Relaxed surfaces of SnSO4 (Pnma)

Miller indices refer to the conventional cell with roughly a = 8.7 Å, b = 5.3 Å, c = 7.0 Å. A slab's termination, or an adsorbate's site, needn't be the most stable one. Unless it was free, the lattice is the bulk crystal's, which may come from another functional.

A (011) slab (48 O, 12 S and 12 Sn atoms), relaxed in r2SCAN+rVV10 with the first 28 atoms held:
72
Lattice="8.7225 0 0 0 8.8672 0 0 0 27.3877" pbc="T T F"
Sn 1.876 2.822 11.404
Sn 2.486 7.256 11.404
Sn 6.237 2.406 11.719
Sn 6.847 6.839 11.719
O 7.856 3.755 12.531
O 5.227 8.189 12.531
O 1.752 1.026 12.761
O 2.609 5.459 12.761
O 3.495 3.234 12.925
O 0.866 7.667 12.925
O 8.054 0.661 13.037
O 5.03 5.094 13.037
S 0.67 0.206 13.38
S 3.691 4.64 13.38
S 8.053 3.808 14.008
S 5.031 8.242 14.008
O 0.668 3.354 14.351
O 3.693 7.787 14.351
O 5.227 0.781 14.463
O 7.856 5.215 14.463
O 6.97 2.989 14.627
O 6.113 7.423 14.627
O 0.866 0.259 14.857
O 3.495 4.693 14.857
Sn 2.486 1.609 15.669
Sn 1.876 6.043 15.669
Sn 6.847 1.193 15.983
Sn 6.237 5.626 15.983
Sn 2.958 4.244 7.734
Sn 1.403 8.677 7.734
O 7.77 0.664 8.199
O 5.314 5.098 8.199
O 2.651 2.167 8.448
O 1.71 6.601 8.448
O 0.962 4.368 8.75
O 3.399 8.801 8.75
O 5.042 1.764 8.838
O 8.042 6.198 8.838
S 3.715 1.331 9.162
S 0.646 5.764 9.162
S 7.971 0.61 9.636
S 5.112 5.044 9.636
O 0.681 0.089 9.821
O 3.68 4.523 9.821
O 7.914 1.948 10.288
O 6.071 4.165 10.333
O 5.17 6.381 10.288
O 7.013 8.598 10.333
O 3.446 1.46 10.63
O 0.916 5.893 10.63
O 5.277 2.555 16.758
O 7.807 6.988 16.758
O 0.808 2.067 17.1
O 1.709 4.284 17.055
O 3.553 6.501 17.1
O 2.652 8.717 17.055
O 8.041 3.926 17.566
O 5.042 8.359 17.566
S 0.751 3.405 17.752
S 3.61 7.838 17.752
S 5.007 2.684 18.226
S 8.077 7.118 18.226
O 3.681 2.251 18.55
O 0.68 6.684 18.55
O 5.323 4.081 18.638
O 7.761 8.514 18.638
O 6.071 1.848 18.94
O 7.012 6.281 18.94
O 0.952 3.351 19.188
O 3.409 7.784 19.188
Sn 7.319 4.205 19.654
Sn 5.765 8.638 19.654

A (210) slab (64 O, 16 S and 16 Sn atoms), relaxed in r2SCAN+rVV10 with the first 44 atoms held:
96
Lattice="7.0761 0 0 0 13.7952 0 0 0 27.1417" pbc="T T F"
O 5.634 1.826 10.942
O 4.98 8.723 10.942
Sn 5.046 3.982 11.273
O 2.096 5.558 11.289
Sn 5.568 10.879 11.273
O 1.442 12.456 11.289
O 0.221 4.06 11.369
O 3.317 10.957 11.369
S 4.786 0.763 11.556
S 5.828 7.661 11.556
S 1.248 4.744 12.207
S 2.29 11.642 12.207
O 3.76 1.448 12.394
O 6.855 8.345 12.394
Sn 1.508 1.526 12.49
O 4.98 6.847 12.473
Sn 2.03 8.423 12.49
O 5.634 13.745 12.473
O 2.096 3.682 12.821
O 1.442 10.579 12.821
O 0.678 5.59 13.244
O 2.86 12.488 13.244
O 6.398 2.675 13.898
O 4.216 9.572 13.898
O 4.98 4.583 14.321
O 5.634 11.481 14.321
O 2.096 1.418 14.668
Sn 5.568 6.739 14.652
O 3.317 6.817 14.748
O 1.442 8.315 14.668
Sn 5.046 13.637 14.652
O 0.221 13.715 14.748
S 5.828 3.521 14.934
S 4.786 10.419 14.934
S 1.248 0.604 15.586
S 2.29 7.501 15.586
O 6.855 4.205 15.773
O 3.76 11.103 15.773
O 4.98 2.707 15.852
Sn 2.03 4.283 15.869
O 5.634 9.605 15.852
Sn 1.508 11.181 15.869
O 1.442 6.439 16.2
O 2.096 13.337 16.2
O 4.19 4.121 7.188
O 6.424 11.019 7.188
O 5.799 5.915 7.648
O 4.816 12.813 7.648
O 3.176 1.292 8.024
O 0.362 8.189 8.024
O 1.193 2.701 8.053
O 2.345 9.598 8.053
S 4.848 4.898 8.192
S 5.766 11.795 8.192
Sn 5.274 1.107 8.292
Sn 5.34 8.005 8.292
S 2.129 1.988 8.879
S 1.409 8.886 8.879
O 3.884 5.712 9.047
O 6.731 12.61 9.047
Sn 1.671 5.619 9.106
Sn 1.867 12.516 9.106
O 5.607 4.023 9.152
O 5.007 10.921 9.152
O 1.441 0.851 9.611
O 2.097 7.749 9.611
O 2.797 2.842 9.883
O 0.741 9.74 9.883
O 6.365 6.845 10.464
O 4.249 13.743 10.464
O 0.711 1.42 16.678
O 2.827 8.317 16.678
O 4.279 5.423 17.259
O 6.335 12.321 17.259
O 4.979 0.516 17.531
O 5.635 7.414 17.531
Sn 5.405 2.646 18.036
O 1.469 4.242 17.99
Sn 5.209 9.544 18.036
O 2.069 11.139 17.99
O 3.193 2.553 18.095
O 0.345 9.45 18.095
S 4.947 6.276 18.263
S 5.667 13.174 18.263
Sn 1.736 0.26 18.85
Sn 1.802 7.158 18.85
S 2.228 3.367 18.949
S 1.31 10.265 18.949
O 6.714 0.075 19.118
O 5.883 5.564 19.089
O 3.9 6.973 19.118
O 4.731 12.462 19.089
O 1.278 2.35 19.494
O 2.26 9.247 19.494
O 2.886 4.144 19.954
O 0.652 11.041 19.954

A (110) slab (48 O, 12 S and 12 Sn atoms), relaxed in r2SCAN+rVV10 with the first 26 atoms held:
72
Lattice="7.0761 0 0 0 10.2293 0 0 0 29.1101" pbc="T T F"
O 4.216 6.17 11.927
O 0.678 2.195 12.626
S 4.786 7.311 12.627
O 2.096 0.254 12.857
O 1.442 5.238 13.07
O 3.76 8.234 13.192
Sn 1.508 8.339 13.257
Sn 5.568 3.745 13.575
O 3.317 3.85 13.64
O 5.634 6.846 13.762
O 4.98 1.6 13.975
S 2.29 4.773 14.205
O 6.398 9.888 14.206
S 5.828 0.8 14.905
O 2.86 5.914 14.904
O 1.442 3.973 15.135
O 2.096 8.957 15.348
O 6.855 1.723 15.47
Sn 2.03 1.828 15.535
Sn 5.046 7.463 15.854
O 0.221 7.569 15.918
O 4.98 0.335 16.04
O 5.634 5.319 16.253
O 4.216 3.378 16.484
S 1.248 8.491 16.483
O 0.678 9.633 17.183
O 5.857 0.248 7.109
O 4.531 8.454 7.571
S 4.981 9.797 8.001
O 3.806 0.418 8.4
O 1.172 7.808 8.464
Sn 1.657 0.203 8.856
O 3.21 6.673 9.225
O 4.897 4.185 9.346
Sn 5.406 7.034 9.25
O 5.704 9.47 9.342
S 2.028 7.488 9.599
O 6.142 2.137 9.87
O 2.484 8.792 10.207
S 5.699 3.478 10.319
O 1.292 6.708 10.638
O 6.866 4.328 10.723
O 2.08 1.47 10.757
Sn 1.985 4.573 11.024
Sn 5.137 0.362 11.17
O 0.22 0.103 11.398
O 4.89 3.223 11.577
O 5.603 8.086 11.646
S 1.257 1.051 11.931
S 4.795 4.522 17.179
O 1.352 2.35 17.534
O 2.064 7.716 17.464
O 3.758 5.47 17.712
Sn 1.599 5.211 17.941
Sn 5.523 1 18.086
O 3.328 1.245 18.388
O 5.618 4.103 18.353
O 4.83 9.094 18.472
S 2.161 2.095 18.792
O 6.023 7.01 18.903
O 2.604 3.436 19.24
S 5.566 8.314 19.511
O 1.359 1.388 19.764
O 2.166 6.332 19.768
Sn 1.868 8.769 19.86
O 6.748 9.129 19.885
Sn 5.195 5.37 20.254
O 4.71 7.994 20.646
O 0.268 5.155 20.711
S 1.443 6.006 21.109
O 0.993 7.349 21.539
O 2.319 5.325 22.002

A (100) slab (32 O, 8 S and 8 Sn atoms), relaxed in r2SCAN+rVV10 with the first 24 atoms held:
48
Lattice="5.3439 0 0 0 7.0761 0 0 0 33.0619" pbc="T T F"
O 4.008 0.678 12.838
S 1.336 5.828 12.84
O 0.125 4.98 13.036
O 2.547 4.98 13.036
O 1.336 6.855 13.922
Sn 1.336 2.03 14.045
Sn 4.008 5.568 14.655
O 4.008 3.317 14.779
O 2.797 1.442 15.665
O 5.219 1.442 15.665
S 4.008 2.29 15.861
O 1.336 4.216 15.862
O 4.008 2.86 17.199
S 1.336 4.786 17.201
O 0.125 5.634 17.397
O 2.547 5.634 17.397
O 1.336 3.76 18.283
Sn 1.336 1.508 18.406
Sn 4.008 5.046 19.017
O 4.008 0.221 19.14
O 2.797 2.096 20.026
O 5.219 2.096 20.026
S 4.008 1.248 20.222
O 1.336 6.398 20.224
O 1.336 3.9 7.322
S 1.336 4.685 8.515
O 0.13 5.56 8.662
O 2.542 5.56 8.662
Sn 1.336 1.612 9.684
O 1.336 3.782 9.754
Sn 4.008 5.089 10.226
O 4.008 0.202 10.404
O 2.798 2.071 11.279
O 5.218 2.071 11.279
S 4.008 1.221 11.491
O 1.336 6.417 11.508
O 4.008 0.659 21.554
S 1.336 5.855 21.57
O 0.126 5.005 21.783
O 2.546 5.005 21.783
O 1.336 6.874 22.658
Sn 1.336 1.987 22.836
O 4.008 3.294 23.308
Sn 4.008 5.464 23.378
O 2.802 1.516 24.4
O 5.213 1.516 24.4
S 4.008 2.391 24.547
O 4.008 3.176 25.739

A (111) slab (48 O, 12 S and 12 Sn atoms), relaxed in r2SCAN+rVV10 with the first 28 atoms held:
72
Lattice="8.8672 0 0 3.2205 9.7091 0 0 0 27.1025" pbc="T T F"
O 2.961 6.23 11.146
O 3.773 1.061 11.339
O 4.3 8.992 11.933
O 5.112 3.823 12.126
S 0.625 0.636 12.212
Sn 6.045 6.781 12.318
O 7.395 8.592 12.3
Sn 10.479 7.329 12.586
O 8.086 0.612 12.707
O 8.206 3.778 12.667
O 1.444 1.336 13.243
O 10.067 5.206 13.241
S 5.059 3.35 13.539
O 7.842 6.074 13.483
O 5.878 2.106 13.62
S 8.661 4.83 13.563
O 3.652 2.974 13.862
O 3.408 6.844 13.859
O 5.513 4.402 14.435
O 5.634 7.568 14.395
Sn 3.241 0.851 14.516
Sn 7.675 1.4 14.784
O 9.546 9.297 14.802
S 4.227 7.544 14.89
O 8.608 4.357 14.977
O 3.773 8.897 15.17
O 9.947 7.119 15.764
O 1.891 1.95 15.957
O 3.701 2.969 6.948
O 7.931 5.552 8.071
O 3.793 0.872 8.224
S 3.599 2.351 8.22
Sn 8.913 7.887 8.672
O 2.162 2.452 8.813
Sn 1.66 0.15 9.014
O 2.386 5.394 9.002
O 4.291 6.948 9.23
O 4.462 3.014 9.257
S 7.954 5.148 9.461
O 10.908 7.763 9.503
O 8.826 3.973 9.71
S 2.974 6.575 9.671
O 6.608 4.792 9.989
O 6.426 8.733 10.108
O 8.462 6.345 10.26
O 8.743 9.311 10.435
Sn 6.196 2.698 10.589
Sn 1.952 3.706 10.633
O 0.704 1.399 10.922
S 7.392 9.403 11.056
S 9.548 8.486 16.047
O 4.149 6.781 16.18
Sn 2.901 4.474 16.47
Sn 7.523 5.482 16.513
O 8.198 8.578 16.667
O 5.258 1.835 16.842
O 10.514 9.156 16.994
O 7.112 3.388 17.114
S 1.878 1.605 17.432
O 4.894 4.207 17.393
O 2.811 0.417 17.6
S 5.766 3.032 17.641
O 9.258 5.166 17.846
O 0.562 1.232 17.873
O 2.467 2.786 18.1
Sn 3.193 8.03 18.088
O 2.691 5.728 18.289
Sn 4.807 0.293 18.43
S 10.12 5.829 18.883
O 9.927 7.308 18.879
O 5.789 2.628 19.031
O 10.019 5.211 20.155

A (012) slab (64 O, 16 S and 16 Sn atoms), relaxed in r2SCAN+rVV10 with the first 36 atoms held:
96
Lattice="8.7225 0 0 0 12.8179 0 0 0 27.9904" pbc="T T F"
Sn 2.486 0.556 11.565
O 1.752 3.494 11.967
S 8.053 6.533 12.217
O 7.856 8.011 12.179
O 5.227 1.811 12.317
O 8.054 3.242 12.348
O 0.668 6.219 12.692
O 3.495 7.65 12.724
S 0.67 2.928 12.823
O 0.866 1.45 12.862
Sn 1.876 9.193 13.04
O 6.97 5.967 13.073
O 2.609 12.131 13.442
Sn 6.237 8.905 13.475
S 5.031 2.352 13.692
O 5.227 3.83 13.654
O 7.856 10.448 13.792
O 5.03 11.879 13.823
O 3.693 2.038 14.167
O 0.866 3.469 14.199
O 3.495 10.087 14.337
S 3.691 11.564 14.298
O 6.113 1.786 14.548
Sn 2.486 5.012 14.515
O 1.752 7.95 14.917
Sn 6.847 4.724 14.95
O 7.856 12.467 15.129
S 8.053 10.989 15.167
O 5.227 6.267 15.267
O 8.054 7.698 15.298
O 0.668 10.675 15.642
O 3.495 12.106 15.674
O 0.866 5.906 15.812
S 0.67 7.383 15.773
O 6.97 10.422 16.023
Sn 6.237 0.543 16.425
Sn 1.672 0.889 7.605
O 2.644 3.115 7.674
O 7.807 1.708 7.764
O 5.071 3.091 8.19
S 3.75 2.683 8.579
O 3.583 1.183 8.675
Sn 2.883 9.351 9.05
O 1.687 11.817 9.009
S 8.033 2.104 9.127
O 8.009 3.597 9.323
O 5.303 10.179 9.255
O 0.706 1.646 9.519
O 8.018 11.606 9.591
O 3.453 3.242 9.957
O 0.915 9.802 10.007
S 0.645 11.272 9.961
O 7.03 1.586 10.102
Sn 1.907 4.736 10.154
O 2.755 7.617 10.411
S 5.078 10.672 10.598
Sn 6.424 4.209 10.73
O 5.152 12.164 10.689
O 7.866 5.947 10.857
O 5.128 7.322 10.968
O 3.644 10.288 10.952
O 0.947 11.831 11.323
S 3.773 7.059 11.379
O 3.493 5.594 11.451
O 6.022 10.135 11.599
Sn 6.824 0.172 11.852
Sn 1.898 0.927 16.138
O 2.7 3.782 16.391
O 5.229 8.323 16.539
S 4.95 6.858 16.612
O 7.775 2.086 16.667
O 5.078 3.628 17.038
O 3.594 6.595 17.022
O 0.857 7.97 17.133
O 3.57 1.753 17.301
Sn 2.298 9.707 17.26
S 3.645 3.244 17.392
O 5.968 6.299 17.58
Sn 6.815 9.181 17.836
O 1.692 12.33 17.888
S 8.077 2.645 18.029
O 7.808 4.115 17.983
O 5.27 10.674 18.034
O 0.704 2.311 18.4
O 8.017 12.271 18.471
O 3.42 3.738 18.736
O 0.713 10.319 18.667
Sn 5.839 4.565 18.941
S 0.689 11.813 18.863
O 7.035 2.1 18.982
O 5.14 12.734 19.315
S 4.972 11.233 19.412
O 3.651 10.826 19.8
O 0.916 12.209 20.227
O 6.079 10.801 20.317
Sn 7.05 0.21 20.385

A (110) slab (48 O, 12 S and 12 Sn atoms), relaxed in r2SCAN+rVV10 with the first 28 atoms held:
72
Lattice="7.0761 0 0 0 10.2293 0 0 0 28.6418" pbc="T T F"
O 6.855 1.723 11.819
Sn 2.03 1.828 11.883
Sn 5.046 7.463 12.202
O 0.221 7.569 12.266
O 4.98 0.335 12.388
O 5.634 5.319 12.602
O 4.216 3.378 12.832
S 1.248 8.491 12.832
S 4.786 4.519 13.532
O 0.678 9.633 13.531
O 2.096 7.691 13.762
O 1.442 2.446 13.975
O 3.76 5.442 14.097
Sn 1.508 5.547 14.162
Sn 5.568 0.953 14.48
O 3.317 1.058 14.545
O 5.634 4.054 14.667
O 4.98 9.038 14.88
S 2.29 1.981 15.11
O 6.398 7.097 15.111
O 2.86 3.122 15.809
S 5.828 8.238 15.81
O 1.442 1.181 16.04
O 2.096 6.165 16.253
O 6.855 9.161 16.375
Sn 2.03 9.266 16.44
Sn 5.046 4.672 16.759
O 0.221 4.777 16.823
O 2.692 1.409 7.467
O 0.797 10.156 7.927
O 5.318 5.696 8.064
Sn 5.757 0.01 8.236
O 6.069 8.01 8.233
S 1.926 0.8 8.509
S 5.169 6.962 8.77
O 3.802 7.483 8.797
O 2.766 10.026 9.279
O 1.296 1.741 9.454
O 1.383 5.198 9.452
Sn 1.756 8.067 9.644
O 3.541 4.225 10.015
Sn 5.711 4.214 9.988
O 5.61 6.639 10.202
O 4.916 1.741 10.376
O 6.257 9.984 10.427
S 2.313 4.909 10.529
O 2.72 6.159 11.232
S 5.75 0.914 11.251
O 1.656 4.009 11.539
O 2.104 8.955 11.706
O 4.972 7.774 16.936
O 5.42 2.492 17.103
O 4.356 0.341 17.41
S 1.326 5.586 17.391
S 4.763 1.591 18.113
O 0.819 6.746 18.215
O 2.16 4.759 18.265
O 1.466 10.09 18.44
O 3.535 2.275 18.627
Sn 1.365 2.286 18.654
Sn 5.32 8.662 18.997
O 5.693 1.302 19.19
O 5.78 4.759 19.188
O 4.31 6.704 19.363
O 3.274 9.247 19.844
S 1.907 9.768 19.872
S 5.15 5.7 20.133
Sn 1.319 6.49 20.406
O 1.007 8.719 20.409
O 1.758 0.804 20.578
O 6.279 6.573 20.715
O 4.384 5.092 21.175

A (100) slab (48 O, 12 S and 12 Sn atoms), relaxed in r2SCAN+rVV10 with the first 32 atoms held:
72
Lattice="5.3439 0 0 0 7.0761 0 0 0 41.7843" pbc="T T F"
O 2.797 1.442 15.665
O 5.219 1.442 15.665
S 4.008 2.29 15.861
O 1.336 4.216 15.862
O 4.008 2.86 17.199
S 1.336 4.786 17.201
O 0.125 5.634 17.397
O 2.547 5.634 17.397
O 1.336 3.76 18.283
Sn 1.336 1.508 18.406
Sn 4.008 5.046 19.017
O 4.008 0.221 19.14
O 2.797 2.096 20.026
O 5.219 2.096 20.026
S 4.008 1.248 20.222
O 1.336 6.398 20.224
O 4.008 0.678 21.561
S 1.336 5.828 21.562
O 0.125 4.98 21.758
O 2.547 4.98 21.758
O 1.336 6.855 22.644
Sn 1.336 2.03 22.768
Sn 4.008 5.568 23.378
O 4.008 3.317 23.501
O 2.797 1.442 24.387
O 5.219 1.442 24.387
S 4.008 2.29 24.584
O 1.336 4.216 24.585
O 4.008 2.86 25.922
S 1.336 4.786 25.923
O 0.125 5.634 26.12
O 2.547 5.634 26.12
O 1.336 3.908 7.314
S 1.336 4.704 8.499
O 0.131 5.581 8.638
O 2.541 5.581 8.638
Sn 1.336 1.644 9.67
O 1.336 3.813 9.746
Sn 4.008 5.122 10.203
O 4.008 0.235 10.356
O 2.799 2.091 11.265
O 5.217 2.091 11.265
S 4.008 1.236 11.463
O 1.336 6.465 11.521
O 4.008 0.662 12.796
S 1.336 5.85 12.838
O 0.125 4.997 13.02
O 2.547 4.997 13.02
O 1.336 6.853 13.952
Sn 1.336 2.007 14.061
Sn 4.008 5.549 14.632
O 4.008 3.313 14.772
O 1.336 3.763 27.012
Sn 1.336 1.527 27.153
Sn 4.008 5.069 27.723
O 4.008 0.223 27.833
O 2.796 2.079 28.764
O 5.219 2.079 28.764
S 4.008 1.226 28.947
O 1.336 6.414 28.989
O 4.008 0.611 30.264
S 1.336 5.84 30.321
O 0.127 4.985 30.519
O 2.545 4.985 30.519
O 1.336 6.841 31.428
Sn 1.336 1.954 31.581
O 4.008 3.263 32.038
Sn 4.008 5.432 32.114
O 2.803 1.495 33.147
O 5.213 1.495 33.147
S 4.008 2.372 33.285
O 4.008 3.168 34.47

A (210) slab (96 O, 24 S and 24 Sn atoms), relaxed in r2SCAN+rVV10 with the first 48 atoms held:
144
Lattice="7.0761 0 0 0 13.7952 0 0 0 33.8993" pbc="T T F"
O 6.398 2.675 13.898
O 4.216 9.572 13.898
O 4.98 4.583 14.321
O 5.634 11.481 14.321
O 2.096 1.418 14.668
Sn 5.568 6.739 14.652
O 3.317 6.817 14.748
O 1.442 8.315 14.668
Sn 5.046 13.637 14.652
O 0.221 13.715 14.748
S 5.828 3.521 14.934
S 4.786 10.419 14.934
S 1.248 0.604 15.586
S 2.29 7.501 15.586
O 6.855 4.205 15.773
O 3.76 11.103 15.773
O 4.98 2.707 15.852
Sn 2.03 4.283 15.869
O 5.634 9.605 15.852
Sn 1.508 11.181 15.869
O 1.442 6.439 16.2
O 2.096 13.337 16.2
O 0.678 1.45 16.623
O 2.86 8.348 16.623
O 4.216 5.432 17.276
O 6.398 12.33 17.276
O 4.98 0.443 17.7
O 5.634 7.341 17.7
Sn 5.568 2.599 18.031
O 1.442 4.175 18.047
Sn 5.046 9.497 18.031
O 2.096 11.073 18.047
O 3.317 2.677 18.126
O 0.221 9.575 18.126
S 4.786 6.278 18.313
S 5.828 13.176 18.313
S 2.29 3.361 18.965
S 1.248 10.259 18.965
Sn 2.03 0.143 19.247
O 6.855 0.065 19.152
O 5.634 5.464 19.231
Sn 1.508 7.041 19.247
O 3.76 6.963 19.152
O 4.98 12.362 19.231
O 1.442 2.299 19.578
O 2.096 9.197 19.578
O 2.86 4.208 20.002
O 0.678 11.105 20.002
O 4.207 4.112 7.175
O 6.407 11.01 7.175
O 5.782 5.94 7.603
O 4.832 12.837 7.603
O 3.095 1.29 7.96
O 0.443 8.188 7.96
O 1.08 2.645 8.078
O 2.458 9.542 8.078
S 4.833 4.93 8.165
S 5.781 11.828 8.165
Sn 5.204 1.128 8.273
Sn 5.41 8.025 8.273
S 2.091 1.99 8.86
S 1.447 8.888 8.86
O 3.842 5.759 8.975
O 6.772 12.657 8.975
Sn 1.648 5.623 9.124
Sn 1.89 12.521 9.124
O 5.588 4.104 9.169
O 5.026 11.002 9.169
O 1.495 0.861 9.686
O 2.043 7.759 9.686
O 2.795 2.903 9.788
O 0.743 9.801 9.788
O 4.367 0.094 10.325
O 6.247 6.992 10.325
O 5.698 1.94 11.047
O 4.916 8.837 11.047
Sn 4.968 4.073 11.263
O 2.098 5.565 11.319
Sn 5.646 10.971 11.263
O 1.44 12.462 11.319
O 0.135 4.192 11.41
O 3.403 11.09 11.41
S 4.812 0.84 11.52
S 5.802 7.737 11.52
S 1.222 4.775 12.239
S 2.317 11.672 12.239
O 3.699 1.428 12.293
O 6.915 8.326 12.293
O 5.039 6.83 12.419
O 5.575 13.728 12.419
Sn 1.433 1.511 12.468
Sn 2.105 8.409 12.468
O 2.028 3.658 12.812
O 1.51 10.556 12.812
O 0.729 5.634 13.309
O 2.809 12.531 13.309
O 4.267 1.248 20.59
O 6.347 8.146 20.59
O 5.566 3.224 21.088
O 5.048 10.122 21.088
Sn 4.971 5.371 21.431
Sn 5.643 12.269 21.431
O 1.501 0.052 21.48
O 2.037 6.949 21.48
O 0.161 5.454 21.606
O 3.377 12.352 21.606
S 4.76 2.108 21.66
S 5.855 9.005 21.66
S 1.274 6.042 22.379
S 2.264 12.94 22.379
O 3.673 2.69 22.489
O 6.941 9.588 22.489
O 5.636 1.318 22.58
Sn 1.43 2.809 22.636
O 4.978 8.215 22.58
Sn 2.108 9.707 22.636
O 2.16 4.942 22.853
O 1.378 11.84 22.853
O 0.829 6.788 23.574
O 2.709 13.686 23.574
O 6.333 3.979 24.111
O 4.281 10.877 24.111
O 5.033 6.021 24.214
O 5.581 12.919 24.214
O 2.05 2.778 24.73
O 1.488 9.676 24.73
Sn 5.186 1.259 24.775
Sn 5.428 8.157 24.775
O 0.304 1.123 24.924
O 3.234 8.021 24.924
S 5.63 4.892 25.039
S 4.985 11.79 25.039
Sn 1.666 5.754 25.627
Sn 1.872 12.652 25.627
S 1.295 1.952 25.734
S 2.243 8.85 25.734
O 4.618 4.238 25.821
O 5.996 11.135 25.821
O 6.633 5.592 25.939
O 3.981 12.489 25.939
O 2.244 0.943 26.297
O 1.294 7.84 26.297
O 0.669 2.77 26.725
O 2.869 9.668 26.725
